Relaxed structures: Fd-3m LaRh2(110) on Pnma SrTa2O6(100)

1 cell of LaRh2(110) on 1 of SrTa2O6(100), with [1-10] along [001]; the film is strained by +4.0% and −0.1% in the plane and −1.4% along its normal. The learned potential PET-MAD placed the film on the substrate, for up to three pairs of terminations. DFT then relaxed up to 6 Å on each side of the interface, with the rest of the substrate held and the rest of the film rigid, and the same atoms of each slab alone.

The interface (10 La, 48 O, 20 Rh, 8 Sr and 16 Ta atoms), relaxed in r2SCAN+rVV10:
102
Lattice="5.6083 0 0 0 7.6219 0 0 0 48" pbc="T T F"
O 3.246 0.171 6.547
O 3.256 3.652 6.55
Sr 4.843 1.908 6.94
O 1.987 5.719 7.994
Ta 2.438 3.85 8.139
Ta 2.435 7.589 8.138
O 0.524 0.361 8.52
O 2.75 1.909 8.504
O 0.526 3.454 8.519
O 3.594 4.256 9.612
O 3.592 7.184 9.612
Ta 5.375 0.009 10.276
Ta 5.375 3.795 10.277
O 0.252 5.718 10.27
O 4.867 1.907 10.447
Sr 2.585 5.718 11.477
O 1.221 0.266 11.575
O 1.223 3.549 11.575
O 4.384 4.075 12.112
O 4.384 7.357 12.112
Sr 3.018 1.905 12.282
O 0.789 5.716 13.276
Ta 0.212 3.841 13.415
Ta 0.212 7.592 13.415
O 5.426 1.905 13.463
O 2.023 0.383 14.188
O 2.023 3.428 14.188
O 4.827 4.194 15.008
O 4.827 7.239 15.008
O 2.621 5.716 15.732
Ta 3.016 0.03 15.781
Ta 3.016 3.781 15.781
O 3.594 1.905 15.92
Sr 0.214 5.716 16.914
O 1.58 0.264 17.083
O 1.58 3.547 17.083
O 4.028 4.075 17.614
O 4.028 7.357 17.614
Sr 5.394 1.905 17.784
O 2.015 5.716 18.778
Ta 2.592 3.841 18.917
Ta 2.592 7.592 18.917
O 2.987 1.905 18.965
O 0.781 0.383 19.69
O 0.781 3.428 19.69
O 3.586 4.194 20.51
O 3.586 7.239 20.51
O 0.183 5.716 21.235
Ta 5.396 0.03 21.283
Ta 5.396 3.781 21.283
O 4.819 1.905 21.422
Sr 2.59 5.716 22.416
O 1.224 0.264 22.586
O 1.224 3.547 22.586
O 4.426 4.097 23.09
O 4.356 7.354 23.112
Sr 3.044 2.021 23.276
Ta 0.177 7.609 24.343
O 5.411 1.881 24.439
O 0.764 5.75 24.417
Ta 0.299 3.794 24.482
O 2.064 0.43 25.1
O 2.01 3.469 25.252
O 4.747 4.041 25.99
O 4.832 7.338 26.025
Ta 2.997 0.102 26.639
O 2.873 5.773 27.023
O 3.721 1.809 27.205
Ta 3.135 3.761 27.225
Sr 0.34 5.638 27.391
O 1.382 3.343 27.767
O 1.641 0.227 27.994
La 5.596 1.784 28.9
Rh 4.1 4.127 29.59
Rh 1.277 4.152 29.856
La 2.704 6.927 29.993
Rh 2.831 2.232 30.995
Rh 5.519 5.974 31.032
Rh 1.346 0.274 32.319
Rh 4.193 0.286 32.322
La 5.606 3.005 32.307
La 2.761 4.923 32.492
Rh 2.77 2.16 33.65
Rh 5.578 5.947 33.624
La 5.575 1.166 35
Rh 1.369 4.062 34.997
Rh 4.179 4.056 34.998
La 2.774 6.948 34.996
Rh 2.771 2.156 36.325
Rh 5.578 5.961 36.331
Rh 1.372 0.248 37.717
Rh 4.171 0.246 37.715
La 5.57 3.065 37.712
La 2.766 5.05 37.71
Rh 2.775 2.099 38.966
Rh 5.575 6.018 38.965
Rh 1.365 4.055 40.227
Rh 4.175 4.058 40.226
La 5.575 1.372 40.744
La 2.771 6.739 40.742
Rh 2.774 2.069 41.444
Rh 5.587 6.054 41.448

The strained slab of Fd-3m LaRh2(110) alone (10 La and 20 Rh atoms), relaxed in r2SCAN+rVV10:
30
Lattice="5.6083 0 0 0 7.6219 0 0 0 25.6" pbc="T T F"
La 0.087 1.723 6.875
Rh 1.522 3.985 7.227
Rh 4.282 3.985 7.226
La 2.89 6.872 7.22
Rh 2.9 2.009 8.297
Rh 0.097 5.913 8.335
Rh 1.483 0.156 9.625
Rh 4.321 0.158 9.623
La 0.101 3.03 9.818
La 2.905 4.874 9.788
Rh 2.902 2.056 10.968
Rh 0.097 5.881 10.973
La 0.097 1.065 12.345
Rh 1.499 3.962 12.342
Rh 4.309 3.955 12.343
La 2.904 6.848 12.341
Rh 2.901 2.055 13.67
Rh 0.1 5.86 13.677
Rh 1.502 0.148 15.062
Rh 4.301 0.146 15.06
La 0.092 2.964 15.057
La 2.896 4.95 15.055
Rh 2.905 1.999 16.311
Rh 0.097 5.917 16.31
Rh 1.495 3.955 17.572
Rh 4.305 3.958 17.571
La 0.097 1.271 18.089
La 2.901 6.639 18.087
Rh 2.904 1.968 18.789
Rh 0.108 5.953 18.793

The interface (10 La, 48 O, 20 Rh, 8 Sr and 16 Ta atoms), relaxed in r2SCAN+rVV10:
102
Lattice="5.6083 0 0 0 7.6219 0 0 0 50.4" pbc="T T F"
O 3.246 0.171 7.477
O 3.256 3.652 7.48
Sr 4.843 1.908 7.87
O 1.987 5.719 8.924
Ta 2.438 3.85 9.069
Ta 2.435 7.589 9.068
O 0.524 0.361 9.449
O 2.75 1.909 9.433
O 0.526 3.454 9.448
O 3.594 4.256 10.542
O 3.592 7.184 10.541
Ta 5.375 0.009 11.206
Ta 5.375 3.795 11.206
O 0.252 5.718 11.2
O 4.867 1.907 11.377
Sr 2.585 5.718 12.407
O 1.221 0.266 12.505
O 1.223 3.549 12.504
O 4.384 4.075 13.042
O 4.384 7.357 13.042
Sr 3.018 1.905 13.212
O 0.789 5.716 14.206
Ta 0.212 3.841 14.344
Ta 0.212 7.592 14.344
O 5.426 1.905 14.393
O 2.023 0.383 15.117
O 2.023 3.428 15.117
O 4.827 4.194 15.938
O 4.827 7.239 15.938
Ta 3.016 0.03 16.711
Ta 3.016 3.781 16.711
O 2.621 5.716 16.662
O 3.594 1.905 16.849
Sr 0.214 5.716 17.843
O 1.58 0.264 18.013
O 1.58 3.547 18.013
O 4.028 4.075 18.544
O 4.028 7.357 18.544
Sr 5.394 1.905 18.714
O 2.015 5.716 19.708
Ta 2.592 3.841 19.847
Ta 2.592 7.592 19.847
O 2.987 1.905 19.895
O 0.781 0.383 20.62
O 0.781 3.428 20.62
O 3.586 4.194 21.44
O 3.586 7.239 21.44
Ta 5.396 0.03 22.213
Ta 5.396 3.781 22.213
O 0.183 5.716 22.164
O 4.819 1.905 22.352
Sr 2.59 5.716 23.346
O 1.224 0.264 23.515
O 1.224 3.547 23.515
O 4.413 4.086 24.04
O 4.368 7.361 24.069
Sr 3.015 1.946 24.177
O 0.8 5.75 25.246
Ta 0.177 7.595 25.346
O 5.449 1.905 25.403
Ta 0.224 3.844 25.376
O 2.117 3.486 25.999
O 2.042 0.372 26.119
O 4.792 4.232 26.883
O 4.866 7.301 27.02
Ta 3.017 0.132 27.669
Ta 2.937 3.827 27.717
O 3.596 1.945 27.851
O 2.878 5.761 27.977
O 1.284 3.55 28.527
Sr 0.308 5.713 28.783
O 1.812 0.197 29.129
Rh 3.837 2.579 29.931
La 0.798 2.149 30.337
La 3.259 7.358 31.33
Rh 2.143 4.511 31.438
Rh 4.868 4.552 31.474
Rh 3.502 2.503 32.522
Rh 0.683 6.425 32.555
La 0.718 3.377 33.779
Rh 2.111 0.641 33.876
Rh 4.912 0.635 33.869
La 3.519 5.375 33.952
Rh 3.525 2.572 35.166
Rh 0.712 6.362 35.198
La 0.715 1.56 36.52
Rh 4.927 4.45 36.518
Rh 2.117 4.457 36.517
La 3.522 7.342 36.516
Rh 3.519 2.514 37.808
Rh 0.717 6.378 37.881
La 3.513 5.432 39.149
La 0.711 3.481 39.16
Rh 2.085 0.675 39.26
Rh 4.954 0.672 39.258
Rh 3.525 2.578 40.39
Rh 0.716 6.396 40.558
Rh 2.13 4.455 41.651
Rh 4.907 4.458 41.653
La 3.528 7.324 41.912
La 0.718 2.08 42.264
Rh 3.523 2.303 42.893

The strained slab of Fd-3m LaRh2(110) alone (10 La and 20 Rh atoms), relaxed in r2SCAN+rVV10:
30
Lattice="5.6083 0 0 0 7.6219 0 0 0 25.92" pbc="T T F"
Rh 3.53 2.307 6.561
La 0.711 2.053 7.24
La 3.519 7.335 7.636
Rh 2.125 4.43 7.846
Rh 4.909 4.433 7.849
Rh 0.714 6.407 8.932
Rh 3.516 2.539 9.09
Rh 2.108 0.642 10.259
Rh 4.93 0.643 10.258
La 0.714 3.47 10.338
La 3.518 5.412 10.334
Rh 0.713 6.372 11.62
Rh 3.519 2.545 11.654
La 0.713 1.55 12.976
Rh 2.115 4.447 12.973
Rh 4.925 4.44 12.974
La 3.519 7.332 12.972
Rh 3.517 2.504 14.263
Rh 0.715 6.368 14.337
La 0.709 3.471 15.616
La 3.511 5.422 15.604
Rh 2.083 0.664 15.716
Rh 4.951 0.662 15.714
Rh 3.522 2.568 16.846
Rh 0.713 6.386 17.014
Rh 2.128 4.445 18.107
Rh 4.905 4.448 18.109
La 3.525 7.314 18.367
La 0.715 2.07 18.719
Rh 3.521 2.293 19.348

The interface (10 La, 48 O, 20 Rh, 8 Sr and 16 Ta atoms), relaxed in r2SCAN+rVV10:
102
Lattice="5.6083 0 0 0 7.6219 0 0 0 48" pbc="T T F"
O 3.246 0.171 6.723
O 3.256 3.652 6.727
Sr 4.843 1.908 7.117
O 1.987 5.719 8.171
Ta 2.438 3.85 8.316
Ta 2.435 7.589 8.315
O 0.524 0.361 8.696
O 2.75 1.909 8.68
O 0.526 3.454 8.695
O 3.594 4.256 9.789
O 3.592 7.184 9.788
O 0.252 5.718 10.446
Ta 5.375 0.009 10.453
Ta 5.375 3.795 10.453
O 4.867 1.907 10.624
Sr 2.585 5.718 11.653
O 1.221 0.266 11.752
O 1.223 3.549 11.751
O 4.384 4.075 12.289
O 4.384 7.357 12.289
Sr 3.018 1.905 12.458
O 0.789 5.716 13.452
O 5.426 1.905 13.64
Ta 0.212 3.841 13.591
Ta 0.212 7.592 13.591
O 2.023 0.383 14.364
O 2.023 3.428 14.364
O 4.827 4.194 15.184
O 4.827 7.239 15.184
O 2.621 5.716 15.909
Ta 3.016 0.03 15.957
Ta 3.016 3.781 15.957
O 3.594 1.905 16.096
Sr 0.214 5.716 17.09
O 1.58 0.264 17.26
O 1.58 3.547 17.26
O 4.028 4.075 17.791
O 4.028 7.357 17.791
Sr 5.394 1.905 17.961
O 2.015 5.716 18.955
O 2.987 1.905 19.142
Ta 2.592 3.841 19.093
Ta 2.592 7.592 19.093
O 0.781 0.383 19.866
O 0.781 3.428 19.866
O 3.586 4.194 20.687
O 3.586 7.239 20.687
O 0.183 5.716 21.411
Ta 5.396 0.03 21.46
Ta 5.396 3.781 21.46
O 4.819 1.905 21.599
Sr 2.59 5.716 22.593
O 1.224 0.264 22.762
O 1.224 3.547 22.762
O 4.375 4.077 23.285
O 4.399 7.347 23.295
Sr 3.02 1.86 23.406
O 0.772 5.708 24.499
O 5.395 1.909 24.622
Ta 0.187 3.819 24.567
Ta 0.225 7.595 24.636
O 2.076 3.394 25.221
O 2 0.394 25.438
O 4.861 4.152 26.198
O 4.836 7.301 26.228
Ta 2.963 3.819 26.791
O 2.703 5.715 26.869
Ta 3.059 0.147 27.071
O 3.612 1.971 27.318
Sr 0.336 5.699 27.871
O 1.633 3.515 28.049
O 1.612 0.27 28.366
Rh 0.073 3.101 29.536
Rh 3.107 6.769 29.495
La 2.922 2.306 29.892
La 0.153 0.271 30.593
Rh 4.32 4.962 30.816
Rh 1.485 4.977 30.911
Rh 0.096 2.947 32.08
Rh 2.934 6.895 32.103
La 2.893 3.87 33.268
Rh 1.497 1.097 33.365
Rh 4.304 1.114 33.359
La 0.101 5.866 33.356
Rh 0.09 3.002 34.703
Rh 2.892 6.819 34.697
La 0.09 0.178 36.027
La 2.892 2.018 36.031
Rh 1.495 4.908 36.029
Rh 4.294 4.914 36.028
Rh 0.089 2.983 37.395
Rh 2.897 6.837 37.396
La 2.892 3.994 38.569
La 0.087 5.826 38.568
Rh 1.496 1.102 38.756
Rh 4.295 1.1 38.758
Rh 0.095 2.97 40.051
Rh 2.895 6.849 40.051
Rh 1.511 4.898 41.124
Rh 4.317 4.918 41.12
La 2.891 2.359 41.349
La 0.091 7.5 41.315

The strained slab of Fd-3m LaRh2(110) alone (10 La and 20 Rh atoms), relaxed in r2SCAN+rVV10:
30
Lattice="5.6083 0 0 0 7.6219 0 0 0 25.6" pbc="T T F"
Rh 0.108 2.736 6.937
Rh 2.916 7.006 6.934
La 2.909 2.135 7.623
La 0.104 7.603 7.619
Rh 1.509 4.871 8.151
Rh 4.31 4.871 8.151
Rh 0.104 2.954 9.447
Rh 2.909 6.791 9.445
La 2.909 3.885 10.626
La 0.105 5.856 10.625
Rh 1.506 1.061 10.651
Rh 4.311 1.061 10.651
Rh 0.106 2.962 12.038
Rh 2.908 6.779 12.031
La 0.106 0.138 13.362
La 2.908 1.978 13.366
Rh 1.511 4.868 13.364
Rh 4.31 4.875 13.362
Rh 0.105 2.943 14.729
Rh 2.913 6.797 14.731
La 2.908 3.954 15.903
La 0.103 5.786 15.902
Rh 1.512 1.062 16.09
Rh 4.311 1.06 16.092
Rh 0.111 2.93 17.385
Rh 2.911 6.809 17.386
Rh 1.527 4.858 18.458
Rh 4.333 4.878 18.454
La 0.107 7.46 18.649
La 2.907 2.319 18.683
